Relaxed point defects in ZnTi3N2 (P63/mmc)

Each is one defect in a periodic cell, named by the atoms that it adds and removes. Nearby atoms may have rearranged, and its site needn't be the most stable one. Unless it was free, the lattice is the bulk crystal's, which may come from another functional.

Se in place of one N atom (N35SeTi54Zn18, net moment 0.7 μB), relaxed in r2SCAN:
108
Lattice="-9.0709 0 0 4.5355 -7.8557 0 0 0 17.9776" pbc="T T T"
Ti -3.02 -5.23 0.03
Ti 0.025 -5.231 0.011
Ti 1.517 -2.633 0.011
Ti -9.066 -0.003 0.029
Ti -6.043 -0.004 0.047
N 3.018 -6.981 1.248
N -4.528 -4.357 1.247
N -3.015 -1.754 1.237
N -3.018 -6.99 1.268
N 0.024 -6.98 1.256
N -1.508 -4.356 1.26
N 1.523 -4.374 1.255
N -6.041 -1.755 1.256
N 0.006 -1.749 1.261
Ti -4.528 -6.112 2.283
Ti -1.504 -6.114 2.296
Ti 1.523 -6.112 2.343
Ti -6.037 -3.496 2.297
Ti -3.018 -3.49 2.333
Ti 0.009 -3.495 2.291
Ti -7.55 -0.874 2.342
Ti -4.524 -0.877 2.281
Ti -1.51 -0.875 2.29
Zn -1.393 -7.829 4.46
Zn 4.441 -7.791 4.472
Zn -3.035 -5.323 4.471
Zn -5.909 -5.207 4.471
Zn -0.083 -5.199 4.459
Zn 1.528 -2.703 4.459
Zn -4.593 -2.56 4.464
Zn -1.434 -2.574 4.468
Zn -3.027 -0.11 4.464
Ti -1.497 -6.12 6.619
Ti 1.537 -6.118 6.582
Ti -6.024 -3.502 6.627
Ti -3.016 -3.494 6.604
Ti 0.019 -3.5 6.613
Ti -7.542 -0.874 6.574
Ti -1.507 -0.875 6.647
Ti -4.518 -6.116 6.694
Ti -4.517 -0.88 6.655
N -2.999 -6.999 7.691
N 0.021 -6.981 7.678
N 3.02 -6.984 7.71
N -4.526 -4.355 7.712
N -1.499 -4.357 7.671
N 1.545 -4.385 7.662
N -6.041 -1.75 7.677
N 0.011 -1.756 7.67
N -3.022 -1.75 7.695
Ti -1.531 -7.847 8.913
Ti -2.95 -5.229 8.895
Ti 0.061 -5.215 8.896
Ti 2.977 -5.212 8.934
Ti 1.522 -2.673 8.895
Ti -9.031 -0.064 8.894
Ti -4.52 -2.609 8.96
Ti -1.535 -2.607 8.963
Ti -3.024 -0.008 8.959
N -1.405 -6.066 10.061
N -7.541 -0.982 10.061
N 1.473 -6.081 10.192
N -6.089 -3.467 10.192
N -3.022 -3.455 10.193
N -0.001 -3.488 10.176
N -4.552 -0.861 10.197
N -1.54 -0.889 10.194
Se -3.957 -6.442 10.889
Ti -0.085 -6.953 11.189
Ti -1.533 -4.399 11.182
Ti -6.114 -1.683 11.19
Ti 0.022 -1.705 11.183
Ti 2.838 -7.026 11.301
Ti -4.589 -4.178 11.301
Ti 1.48 -4.344 11.364
Ti -3.063 -1.72 11.43
Ti -3.245 -6.854 13.161
Zn 1.401 -7.399 13.493
Zn -0.39 -5.486 13.458
Zn -5.887 -5.326 13.482
Zn -2.992 -4.198 13.501
Zn -0.849 -3 13.451
Zn -4.984 -2.749 13.494
Zn -7.536 -2.158 13.458
Zn -0.886 -0.546 13.501
Zn -5.535 -0.294 13.501
Ti -2.997 -1.758 15.473
Ti 1.499 -4.355 15.557
Ti 0 -6.98 15.74
Ti 3.047 -6.978 15.675
Ti -4.525 -4.383 15.677
Ti -1.509 -4.37 15.726
Ti -6.048 -1.742 15.74
Ti 0.009 -1.742 15.725
Ti -3.008 -6.989 15.774
N 1.523 -6.096 16.723
N -6.052 -3.504 16.723
N -3.024 -3.477 16.74
N 0.013 -3.497 16.739
N -4.506 -0.888 16.732
N -1.522 -0.876 16.74
N -4.534 -6.109 16.764
N -1.502 -6.106 16.776
N -7.557 -0.879 16.777
Ti 3.012 -5.233 17.965
Ti -4.506 -2.619 17.961
Ti -1.528 -2.611 17.963
Ti -3.01 -0.015 17.96
